Relaxed point defects in NbP (I41md)

Each is one defect in a periodic cell, named by the atoms that it adds and removes. Nearby atoms may have rearranged, and its site needn't be the most stable one. Unless it was free, the lattice is the bulk crystal's, which may come from another functional.

One interstitial N atom (NNb32P32), relaxed in r2SCAN with the lattice free:
65
Lattice="6.6859 6.6787 0 6.6859 -6.6787 0 0 0 -11.5515" pbc="T T T"
P 5.026 -3.268 -9.731
P 11.712 -0.099 -9.731
P 8.38 -3.339 -9.637
P 1.694 -0.027 -9.637
P 5.026 -0.001 -9.616
P 8.358 -0.027 -9.637
P 5.026 3.313 -9.616
P 8.358 3.34 -9.637
Nb 6.66 -5.023 -8.744
Nb 3.357 -1.693 -8.662
Nb 6.695 -1.693 -8.662
Nb 10.043 -1.674 -8.662
Nb 3.342 1.656 -8.659
Nb 6.71 1.656 -8.659
Nb 10.078 1.656 -8.744
Nb 6.695 5.005 -8.662
N 11.712 1.656 -7.586
P 6.759 -3.304 -6.707
P 0.074 -0.062 -6.707
P 9.978 -0.062 -6.707
P 3.358 -0.013 -6.732
P 6.694 -0.013 -6.732
P 3.358 3.325 -6.732
P 6.694 3.325 -6.732
P 9.978 3.375 -6.707
Nb 5.026 -1.701 -5.771
Nb 1.673 1.656 -5.774
Nb 5.026 1.656 -5.773
Nb 8.379 1.656 -5.774
Nb 5.026 5.013 -5.771
Nb 8.369 -1.683 -5.748
Nb 11.712 1.656 -5.658
Nb 8.369 4.995 -5.748
P 6.716 -5.023 -3.804
P 3.362 -1.679 -3.834
P 6.69 -1.679 -3.834
P 10.048 -1.687 -3.834
P 3.359 1.656 -3.844
P 6.693 1.656 -3.844
P 10.022 1.656 -3.804
P 6.69 4.991 -3.834
Nb 8.376 -3.352 -2.881
Nb 5.026 -3.339 -2.867
Nb 1.69 -0.015 -2.881
Nb 5.026 -0.012 -2.875
Nb 8.362 -0.015 -2.881
Nb 11.712 -0.027 -2.867
Nb 5.026 3.324 -2.875
Nb 8.362 3.327 -2.881
P 5.026 -1.676 -0.962
P 8.369 -1.683 -0.965
P 1.705 1.656 -0.965
P 5.026 1.656 -0.956
P 8.347 1.656 -0.965
P 11.712 1.656 -0.966
P 5.026 4.988 -0.962
P 8.369 4.995 -0.965
Nb 6.715 -3.354 -0.023
Nb 0.029 -0.013 -0.023
Nb 3.356 -0.016 -0.001
Nb 6.696 -0.016 -0.001
Nb 10.023 -0.013 -0.023
Nb 3.356 3.328 -0.001
Nb 6.696 3.328 -0.001
Nb 10.023 3.325 -0.023
